Relaxed crystal structures

NiC2N2H8(C2O4) (C2/m), relaxed in r2SCAN+rVV10:
{"group": "C2/m", "cell": {"a": 7.516, "b": 8.234, "c": 5.367, "beta": 109.37}, "sites": [["N", "4i", 0.2967, 0, 0.1369], ["H", "8j", 0.1504, 0.3921, 0.1845], ["H", "8j", 0.1589, 0.4003, 0.7461], ["Ni", "2a", 0, 0, 0], ["C", "4h", 0, 0.094, 0.5], ["C", "4i", 0.3931, 0, 0.9384], ["O", "8j", 0.0047, 0.1637, 0.2941]]}

NiCO3 (R-3c), relaxed in r2SCAN+rVV10:
{"group": "R-3c", "cell": {"a": 4.583, "c": 14.524}, "sites": [["Ni", "6b", 0, 0, 0], ["C", "6a", 0, 0, 0.25], ["O", "18e", 0.2802, 0, 0.25]]}

NiC2N4H2 (Pnnm), relaxed in r2SCAN+rVV10:
{"group": "Pnnm", "cell": {"a": 6.43, "b": 8.558, "c": 3.202}, "sites": [["Ni", "2a", 0, 0, 0], ["N", "4g", 0.0784, 0.2264, 0], ["C", "4g", 0.1693, 0.3447, 0], ["N", "4g", 0.2813, 0.4709, 0], ["H", "4g", 0.1937, 0.5703, 0]]}

MgNi(CN2)2 (Pnnm), relaxed in r2SCAN+rVV10:
{"group": "Pnnm", "cell": {"a": 5.48, "b": 9.357, "c": 3.189}, "sites": [["Ni", "2a", 0, 0, 0], ["Mg", "2c", 0, 0.5, 0], ["N", "4g", 0.3291, 0.1213, 0], ["C", "4g", 0.3343, 0.2519, 0], ["N", "4g", 0.3403, 0.3829, 0]]}

Ni2O(CN2) (P-6m2), relaxed in r2SCAN+rVV10:
{"group": "P-6m2", "cell": {"a": 3.015, "c": 7.079}, "sites": [["Ni", "2g", 0, 0, 0.1751], ["O", "1c", "1/3", "2/3", 0], ["N", "2i", "2/3", "1/3", 0.3268], ["C", "1f", "2/3", "1/3", 0.5]]}

CuNi(CN2)2 (P21/c), relaxed in r2SCAN+rVV10:
{"group": "P2_1/n", "cell": {"a": 3.187, "b": 5.338, "c": 9.319, "beta": 92.31}, "sites": [["Ni", "2a", 0, 0, 0], ["Cu", "2d", 0, 0, 0.5], ["N", "4e", 0.9414, 0.3176, 0.1265], ["C", "4e", 0.9573, 0.3199, 0.257], ["N", "4e", 0.9803, 0.3259, 0.3899]]}

NiFe(CN2)2 (P-6m2), relaxed in r2SCAN+rVV10:
{"group": "P-6m2", "cell": {"a": 3.121, "c": 18.801}, "sites": [["Ni", "2g", 0, 0, 0.1226], ["Fe", "2g", 0, 0, 0.3726], ["C", "1c", "1/3", "2/3", 0], ["C", "1d", "1/3", "2/3", 0.5], ["C", "2i", "2/3", "1/3", 0.2454], ["N", "2h", "1/3", "2/3", 0.0652], ["N", "2h", "1/3", "2/3", 0.4347], ["N", "2i", "2/3", "1/3", 0.1802], ["N", "2i", "2/3", "1/3", 0.3107]]}

NiCoO(CN2) (Pmn21), relaxed in r2SCAN:
{"group": "Pmn2_1", "cell": {"a": 3.045, "b": 7.159, "c": 5.271}, "sites": [["Ni", "2a", 0, 0.1784, 0], ["Co", "2a", 0, 0.8275, 0.0006], ["O", "2a", 0, -0.001, 0.3353], ["N", "2a", 0, 0.329, 0.6668], ["C", "2a", 0, 0.5002, 0.6645], ["N", "2a", 0, 0.6713, 0.6632]]}

NiCN2 (Pnnm), relaxed in r2SCAN+rVV10:
{"group": "Pnnm", "cell": {"a": 4.582, "b": 5.275, "c": 3.111}, "sites": [["Ni", "2a", 0, 0, 0], ["C", "2c", 0, 0.5, 0], ["N", "4g", 0.222, 0.3701, 0]]}

NiCr(CN2)2 (Pnnm), relaxed in r2SCAN+rVV10:
{"group": "Pnnm", "cell": {"a": 5.392, "b": 9.361, "c": 3.135}, "sites": [["Ni", "2a", 0, 0, 0], ["Cr", "2c", 0, 0.5, 0], ["C", "4g", 0.3347, 0.2501, 0], ["N", "4g", 0.3326, 0.3808, 0], ["N", "4g", 0.337, 0.1181, 0]]}
